Relaxed structures: Pa-3 RuSe2(100) on Fm-3m CaSe(100)

1 cell of RuSe2(100) on 2 of CaSe(100), with [001] along [001]; the film is strained by −0.6% and −0.6% in the plane and +0.3% along its normal. The learned potential PET-MAD placed the film on the substrate, for up to three pairs of terminations. DFT then relaxed up to 6 Å on each side of the interface, with the rest of the substrate held and the rest of the film rigid, and the same atoms of each slab alone.

The interface (14 Ca, 16 Ru and 46 Se atoms), relaxed in r2SCAN+rVV10:
76
Lattice="4.1864 4.1864 0 -4.1864 4.1864 0 0 0 56" pbc="T T F"
Se -2.093 2.092 6.581
Se -2.093 6.279 6.581
Ca -4.186 4.185 6.693
Ca 0.001 4.185 6.693
Ca -2.093 2.093 9.547
Ca 2.094 2.093 9.547
Se -0.002 4.186 9.588
Se 4.185 4.186 9.588
Ca 0 0 12.526
Se -2.093 2.093 12.526
Se 2.093 2.093 12.526
Ca 0 4.186 12.526
Se 0 0 15.486
Ca -2.093 2.093 15.486
Ca 2.093 2.093 15.486
Se 0 4.186 15.486
Ca 0 0 18.446
Se -2.093 2.093 18.446
Se 2.093 2.093 18.446
Ca 0 4.186 18.446
Se 0.005 4.176 21.391
Se 4.176 4.191 21.391
Ca -2.09 6.271 21.445
Ca 2.084 6.283 21.445
Ca -0.005 4.187 24.294
Ca 0 8.369 24.295
Se -2.124 2.136 24.499
Se -2.051 6.25 24.499
Se -0.28 0.73 27.031
Se 0.727 3.91 27.031
Ru 1.755 1.807 27.721
Ru 1.804 5.945 27.721
Se -1.311 3.9 28.348
Se -0.289 7.065 28.349
Se 0.83 1.83 29.914
Se 1.825 5.021 29.914
Ru -0.269 3.928 30.631
Ru 3.923 3.923 30.631
Se -2.358 2.839 31.361
Se -1.352 6.019 31.36
Se -0.258 0.746 32.898
Se 0.742 3.932 32.895
Ru 1.834 1.837 33.616
Ru 1.834 6.022 33.617
Se -1.259 3.928 34.335
Se -0.259 7.114 34.335
Se 0.835 1.834 35.885
Se 1.834 5.019 35.886
Ru -0.258 3.928 36.604
Ru 3.93 3.93 36.604
Se -2.352 2.838 37.325
Se -1.349 6.025 37.323
Se -0.258 0.746 38.875
Se 0.742 3.932 38.873
Ru 1.834 1.837 39.593
Ru 1.834 6.022 39.594
Se -1.259 3.928 40.313
Se -0.259 7.114 40.313
Se 0.835 1.834 41.862
Se 1.834 5.019 41.864
Ru -0.258 3.928 42.581
Ru 3.93 3.93 42.581
Se -2.352 2.838 43.302
Se -1.349 6.025 43.301
Se -0.252 0.766 44.851
Se 0.763 3.935 44.851
Ru -2.344 6.026 45.575
Ru 1.841 6.026 45.575
Se -1.269 3.926 46.276
Se -0.261 7.103 46.274
Se 0.796 1.802 47.902
Se 1.801 4.981 47.903
Ru -0.368 3.912 48.419
Ru -0.275 8.005 48.419
Se -2.371 2.831 49.259
Se -1.357 6.006 49.258

The strained slab of Pa-3 RuSe2(100) alone (16 Ru and 32 Se atoms), relaxed in r2SCAN+rVV10:
48
Lattice="4.1864 4.1864 0 -4.1864 4.1864 0 0 0 35.84" pbc="T T F"
Se -0.274 0.75 6.774
Se 0.744 3.918 6.773
Ru 1.734 1.809 7.592
Ru 1.805 5.925 7.593
Se -1.305 3.893 8.158
Se -0.298 7.073 8.158
Se 0.813 1.829 9.739
Se 1.825 5.004 9.74
Ru -0.265 3.929 10.451
Ru 3.923 3.926 10.452
Se -2.359 2.841 11.181
Se -1.351 6.019 11.181
Se -0.262 0.744 12.719
Se 0.739 3.93 12.717
Ru 1.83 1.835 13.438
Ru 1.831 6.02 13.439
Se -1.262 3.926 14.157
Se -0.262 7.112 14.157
Se 0.831 1.832 15.707
Se 1.83 5.017 15.708
Ru -0.262 3.926 16.426
Ru 3.926 3.928 16.425
Se -2.356 2.836 17.146
Se -1.353 6.023 17.145
Se -0.262 0.744 18.697
Se 0.739 3.93 18.694
Ru 1.83 1.835 19.415
Ru 1.831 6.02 19.416
Se -1.262 3.926 20.134
Se -0.262 7.112 20.134
Se 0.831 1.832 21.684
Se 1.83 5.017 21.685
Ru -0.262 3.926 22.403
Ru 3.926 3.928 22.403
Se -2.356 2.836 23.123
Se -1.353 6.023 23.122
Se -0.256 0.764 24.672
Se 0.759 3.933 24.672
Ru 1.839 1.838 25.396
Ru 1.837 6.024 25.397
Se -1.273 3.924 26.097
Se -0.264 7.101 26.096
Se 0.792 1.8 27.724
Se 1.797 4.979 27.725
Ru -0.372 3.909 28.241
Ru -0.279 8.003 28.241
Se -2.375 2.829 29.081
Se -1.36 6.004 29.079
